Relaxed surfaces of AsZr3N3 (P-31m)

Miller indices refer to the conventional cell with roughly a = 6.2 Å, c = 6.3 Å. A slab's termination, or an adsorbate's site, needn't be the most stable one. Unless it was free, the lattice is the bulk crystal's, which may come from another functional.

A (0001) slab (8 As, 24 N and 24 Zr atoms), relaxed in r2SCAN:
56
Lattice="6.257 0 0 0 10.8375 0 0 0 28.4905" pbc="T T F"
As 0.11 3.554 7.608
As 0.11 7.283 7.608
N 4.304 0 9.213
Zr 5.359 5.419 9.337
Zr 5.304 1.859 9.49
Zr 5.304 8.979 9.49
Zr 1.974 3.609 9.605
Zr 1.974 7.229 9.605
Zr 2.271 0 9.747
N 4.044 3.514 9.865
N 4.044 7.324 9.865
N 1.16 1.695 9.972
N 1.16 9.143 9.972
N 1.022 5.419 10.081
N 5.272 1.694 11.704
N 5.073 5.419 11.717
N 5.272 9.143 11.704
N 2.287 0 11.798
N 2.054 3.646 11.8
N 2.054 7.191 11.8
Zr 4.182 3.516 12.064
Zr 4.182 7.321 12.064
Zr 1.125 1.865 12.226
Zr 0.858 5.419 12.24
Zr 1.125 8.973 12.226
Zr 4.178 0 12.527
As 6.226 3.543 14.219
As 6.226 7.295 14.219
As 3.16 1.876 14.271
As 3.16 8.961 14.271
Zr 5.207 5.419 15.963
Zr 2.27 0 16.251
Zr 2.004 3.554 16.264
Zr 2.004 7.283 16.264
Zr 5.203 1.903 16.427
Zr 5.203 8.935 16.427
N 1.075 1.773 16.691
N 0.842 5.419 16.693
N 1.075 9.065 16.691
N 4.313 0 16.773
N 4.113 3.725 16.787
N 4.113 7.113 16.787
N 2.107 0 18.41
N 1.968 3.724 18.519
N 1.968 7.114 18.519
N 5.341 1.905 18.626
N 5.341 8.932 18.626
Zr 0.857 5.419 18.744
Zr 1.154 1.81 18.885
Zr 1.154 9.028 18.885
Zr 4.081 3.56 19
Zr 4.081 7.278 19
Zr 4.026 0 19.153
N 5.081 5.419 19.277
As 3.019 1.865 20.882
As 3.019 8.973 20.882

A (0001) slab (4 As, 12 N and 12 Zr atoms), relaxed in r2SCAN with the first 8 atoms held:
28
Lattice="6.257 0 0 -3.1285 5.4188 0 0 0 26.4404" pbc="T T F"
N 2.047 0 11.764
N -1.023 1.773 11.764
N 2.105 3.646 11.764
Zr 4.088 0 12.195
Zr 1.084 1.878 12.195
Zr -2.044 3.54 12.195
As 3.129 1.806 14.245
As 0 3.613 14.245
As 2.245 1.81 7.248
As 0.246 0.475 7.349
Zr 2.016 0.083 9.559
Zr 5.236 1.711 9.591
Zr 2.174 3.601 9.553
N -2.006 3.569 9.892
N 0.989 5.363 9.897
N 1.019 1.915 10.108
Zr 2.196 0.005 16.073
Zr -1.099 1.903 16.075
Zr 2.033 3.519 16.06
N 4.273 0 16.742
N 0.997 1.729 16.744
N -2.137 3.703 16.742
Zr 4.205 0.001 18.78
Zr 1.028 1.783 18.782
Zr -2.103 3.644 18.78
N 2.134 0.003 19.038
N -1.067 1.851 19.036
N 2.063 3.574 19.057

A (2-1-12) slab (10 As, 30 N and 30 Zr atoms), relaxed in r2SCAN:
70
Lattice="9.2005 0 0 0 10.8375 0 0 0 26.4682" pbc="T T F"
As 7.596 8.985 7.42
N 1.375 5.44 7.674
N 1.271 1.843 7.898
N 1.624 8.925 7.899
Zr 0.428 7.309 8.176
Zr 0.522 10.707 8.222
Zr 0.457 3.657 8.268
Zr 2.887 5.443 9.057
Zr 2.779 1.951 9.449
As 5.106 7.319 9.437
As 5.047 3.426 9.469
Zr 2.892 8.821 9.511
N 8.249 3.605 9.835
N 1.819 3.791 9.815
N 1.964 10.809 9.762
N 8.292 0.115 9.864
N 1.868 7.035 9.881
N 8.305 7.128 9.939
Zr 7.325 8.947 10.206
Zr 7.11 5.411 10.395
Zr 7.319 1.834 10.48
Zr 0.695 0.007 11.426
Zr 0.568 7.251 11.534
Zr 0.592 3.572 11.568
N 8.722 5.364 11.898
N 8.802 9.09 11.885
N 8.786 1.788 11.999
As 2.823 1.821 12.137
N 5.942 5.428 12.172
As 2.847 9.062 12.208
N 6.121 9.061 12.197
N 6.108 1.757 12.252
Zr 5.048 3.523 12.618
Zr 5.062 7.313 12.72
Zr 5.068 10.818 12.793
Zr 7.64 5.438 13.675
Zr 7.646 8.943 13.748
Zr 7.66 1.895 13.851
N 6.6 3.662 14.216
As 0.684 3.597 14.331
As 0.66 7.195 14.26
N 6.587 7.195 14.271
N 6.766 10.828 14.296
N 3.922 3.631 14.47
N 3.986 0.054 14.57
N 3.906 7.166 14.583
Zr 2.916 1.847 14.9
Zr 2.94 9.005 14.935
Zr 2.812 5.412 15.042
Zr 5.39 3.585 15.988
Zr 5.598 0.008 16.073
Zr 5.383 7.309 16.262
N 4.403 9.128 16.529
N 4.459 1.813 16.633
N 4.416 5.304 16.604
N 1.639 9.221 16.587
N 1.689 1.628 16.653
N 1.544 5.447 16.706
As 7.661 1.993 16.999
Zr 0.728 3.468 17.019
Zr 0.616 7.435 16.957
As 7.602 8.937 17.032
Zr 0.62 10.813 17.411
Zr 3.051 1.762 18.2
Zr 2.985 5.549 18.246
Zr 3.08 8.947 18.293
N 2.236 3.575 18.57
N 1.884 7.331 18.569
N 2.132 10.816 18.794
As 5.112 7.271 19.049

A (0001) slab (16 As, 48 N and 48 Zr atoms), relaxed in r2SCAN:
112
Lattice="10.8375 0 0 0 12.5141 0 0 0 28.4905" pbc="T T F"
As 0.429 4.115 7.253
As 9.141 3.143 7.496
As 7.122 6.284 7.659
As 3.589 12.474 7.675
N 0.037 10.434 9.308
N 7.172 10.395 9.337
Zr 8.946 5.228 9.449
N 1.788 7.26 9.358
Zr 3.59 2.003 9.532
Zr 1.691 5.151 9.537
Zr 7.185 8.254 9.543
Zr 5.322 11.487 9.527
Zr 1.841 11.578 9.525
Zr 10.748 2.214 9.639
N 3.6 4.177 9.621
Zr 5.476 5.241 9.57
Zr 7.341 2.101 9.719
Zr 0.066 8.373 9.71
Zr 9.021 11.347 9.698
Zr 3.52 8.296 9.81
N 9.047 0.864 9.939
N 5.568 1.053 9.905
N 9.104 7.452 9.945
N 1.704 1.16 9.976
N 7.207 4.14 10.032
N 5.287 7.317 10.008
N 3.513 10.33 9.996
N 10.771 4.21 10.223
N 3.682 2.099 11.697
N 5.384 5.161 11.75
N 1.808 5.342 11.733
N 7.136 8.406 11.742
N 5.422 11.372 11.717
N 1.673 11.498 11.749
N 10.759 2.04 11.84
N 7.258 2.081 11.793
N 8.987 5.344 11.773
N 0.134 8.382 11.783
N 9.058 11.279 11.756
N 3.515 8.302 11.857
Zr 5.449 0.938 12.171
Zr 1.811 1.109 12.203
Zr 3.522 4.22 12.177
Zr 7.288 4.242 12.217
Zr 5.379 7.205 12.241
Zr 8.976 7.383 12.201
Zr 3.48 10.489 12.215
Zr 9.009 0.984 12.262
Zr 10.794 4.195 12.274
Zr 7.265 10.428 12.433
Zr 0.042 10.328 12.542
Zr 1.863 7.29 12.598
As 3.646 0.014 14.23
As 8.951 3.063 14.171
As 1.85 3.166 14.178
As 7.166 6.349 14.215
As 3.672 6.165 14.276
As 8.987 9.348 14.312
As 1.886 9.451 14.32
As 7.192 12.5 14.261
Zr 10.796 2.186 15.948
Zr 8.975 5.224 15.893
Zr 3.573 2.086 16.058
Zr 5.458 5.309 16.249
Zr 0.044 8.319 16.217
Zr 1.829 11.53 16.228
Zr 7.357 2.025 16.275
Zr 1.861 5.131 16.289
Zr 3.55 8.273 16.274
Zr 7.315 8.294 16.313
Zr 9.027 11.405 16.288
Zr 5.388 11.576 16.32
N 7.323 4.212 16.633
N 9.164 1.016 16.741
N 1.78 1.235 16.735
N 3.702 4.108 16.748
N 10.704 4.132 16.708
N 1.85 7.17 16.718
N 5.454 7.353 16.741
N 3.579 10.433 16.697
N 0.079 10.474 16.65
N 5.415 1.142 16.774
N 9.029 7.172 16.757
N 7.155 10.415 16.794
N 0.067 8.304 18.268
N 7.325 2.184 18.494
N 1.734 5.062 18.545
N 5.55 5.198 18.482
N 3.63 8.375 18.458
N 9.133 11.354 18.515
N 5.269 11.461 18.585
N 1.791 11.651 18.552
Zr 7.318 4.218 18.68
Zr 1.816 1.167 18.792
Zr 10.771 4.141 18.78
Zr 3.496 10.413 18.771
Zr 3.653 4.26 18.947
Zr 5.361 7.273 18.921
N 7.237 8.337 18.869
Zr 0.089 10.301 18.851
Zr 8.997 0.936 18.965
Zr 5.515 1.027 18.964
Zr 1.892 7.286 19.041
Zr 9.147 7.363 18.954
Zr 7.248 10.512 18.958
N 9.05 5.254 19.133
N 3.666 2.119 19.153
N 10.801 2.08 19.182
As 7.248 0.04 20.816
As 3.716 6.23 20.831
As 1.697 9.372 20.995
As 10.409 8.399 21.238
